Relaxed structures from a DFT study of a vacancy of O next to a vacancy of O in MgO (Fm-3m)

They can include metastable forms and reference structures, such as a clean host or a free molecule. Learned potentials proposed many of the starting structures, and made any amorphous part.

A periodic cell (Mg80O78), relaxed in r2SCAN:
158
Lattice="4.2038 8.4076 -8.4076 8.4076 8.4076 4.2038 8.4076 -8.4076 4.2038" pbc="T T T"
O 8.407 4.2 -6.303
Mg 4.204 6.307 -6.307
O 6.305 6.299 -6.298
Mg 8.406 6.303 -6.303
Mg 6.301 8.408 -6.286
O 8.412 8.408 -6.297
Mg 8.406 10.512 -6.303
O 8.408 2.102 -4.203
Mg 10.505 2.105 -4.204
O 12.604 2.109 -4.204
Mg 4.203 4.208 -4.205
O 6.305 4.203 -4.202
Mg 8.406 4.204 -4.203
O 10.507 4.205 -4.203
O 4.203 6.307 -4.202
Mg 6.305 6.303 -4.2
O 8.407 6.306 -4.202
Mg 10.508 6.305 -4.203
O 6.304 8.408 -4.2
Mg 8.408 8.408 -4.2
O 10.51 8.408 -4.202
O 8.407 10.51 -4.202
Mg 10.508 10.51 -4.203
O 10.507 12.61 -4.203
O 12.604 14.707 -4.204
Mg 6.324 0 -2.104
O 8.409 0 -2.101
Mg 10.505 0 -2.099
O 12.601 0 -2.092
O 2.092 2.122 -2.111
Mg 4.2 2.116 -2.098
O 6.312 2.109 -2.1
Mg 8.41 2.105 -2.101
O 10.508 2.102 -2.102
Mg 12.612 2.101 -2.103
O 14.713 2.109 -2.094
O 4.203 4.208 -2.101
Mg 6.307 4.207 -2.101
O 8.408 4.205 -2.101
Mg 10.509 4.204 -2.102
O 12.611 4.203 -2.103
Mg 14.713 4.208 -2.099
O 16.815 4.208 -2.099
O 6.305 6.307 -2.101
Mg 8.408 6.305 -2.101
O 10.509 6.306 -2.103
Mg 12.611 6.303 -2.105
O 14.713 6.307 -2.102
Mg 16.815 6.306 -2.1
O 8.406 8.408 -2.103
Mg 10.508 8.408 -2.105
O 12.612 8.408 -2.104
Mg 14.716 8.408 -2.105
Mg 8.408 10.51 -2.101
O 10.509 10.51 -2.103
Mg 12.611 10.512 -2.105
O 14.713 10.509 -2.102
Mg 16.814 10.509 -2.101
Mg 10.509 12.612 -2.102
O 12.611 12.612 -2.103
Mg 14.713 12.608 -2.099
O 10.509 -4.2 -0.002
Mg 6.307 -2.104 0.001
O 8.408 -2.102 0.001
Mg 10.509 -2.101 0
Mg 4.215 0 0.013
O 6.313 0 0.007
Mg 8.41 0 0.004
O 10.507 0 0.003
Mg 12.607 0 0.005
Mg 2.105 2.116 -0.003
O 4.212 2.121 0.01
Mg 6.307 2.104 0.001
O 8.408 2.102 0.001
Mg 10.509 2.101 0
O 12.61 2.101 0.001
Mg 14.712 2.104 0.004
Mg 4.206 4.212 0.003
O 6.307 4.207 0.001
Mg 8.407 4.204 0
O 10.509 4.2 -0.002
Mg 12.611 4.2 -0.001
O 14.713 4.205 0.002
Mg 16.814 4.204 0.001
Mg 6.306 6.306 0
O 8.406 6.306 -0.001
Mg 10.51 6.303 -0.002
O 12.611 6.299 -0.007
Mg 14.711 6.307 0.002
O 16.815 6.306 0.001
Mg 18.913 6.303 0
Mg 8.403 8.408 -0.005
O 10.504 8.408 -0.008
Mg 12.614 8.408 -0.019
O 14.722 8.408 -0.009
Mg 16.818 8.408 -0.002
O 18.914 8.408 0
Mg 20.999 8.408 0.003
Mg 10.51 10.512 -0.002
O 12.611 10.516 -0.007
Mg 14.711 10.509 0.002
Mg 6.305 -4.203 2.102
O 8.405 -4.2 2.102
Mg 10.506 -4.196 2.1
O 6.306 -2.102 2.104
Mg 8.406 -2.101 2.102
O 10.509 -2.1 2.103
Mg 12.611 -2.101 2.102
Mg 6.309 0 2.108
O 8.408 0 2.105
Mg 10.508 0 2.104
O 12.61 0 2.103
Mg 14.712 0 2.102
O 6.306 2.102 2.104
Mg 8.406 2.101 2.102
O 10.509 2.1 2.103
Mg 12.611 2.101 2.102
O 14.713 2.101 2.103
Mg 6.305 4.203 2.102
O 8.405 4.2 2.102
Mg 10.506 4.196 2.1
O 12.611 4.2 2.102
Mg 14.714 4.201 2.103
O 16.816 4.202 2.102
O 6.304 6.306 2.102
Mg 8.405 6.303 2.102
O 10.5 6.286 2.093
Mg 12.607 6.292 2.106
O 14.72 6.299 2.103
Mg 16.818 6.303 2.103
O 18.916 6.306 2.102
O 8.399 8.408 2.096
Mg 10.497 8.408 2.09
Mg 8.405 -4.201 4.204
O 10.509 -4.2 4.204
O 8.407 -2.101 4.204
Mg 10.509 -2.101 4.204
O 12.611 -2.1 4.204
Mg 8.408 0 4.204
O 10.51 0 4.204
Mg 12.611 0 4.203
O 14.711 0 4.202
O 8.407 2.101 4.204
Mg 10.509 2.101 4.204
O 12.611 2.1 4.204
Mg 14.714 2.101 4.204
O 16.814 2.102 4.203
Mg 8.405 4.201 4.204
O 10.509 4.2 4.204
Mg 12.613 4.196 4.207
O 14.715 4.2 4.205
Mg 16.815 4.203 4.204
Mg 10.512 6.292 4.201
O 12.62 6.286 4.213
O 12.613 0 6.304
Mg 14.71 0 6.303
O 14.712 2.102 6.306
Mg 16.812 2.104 6.306
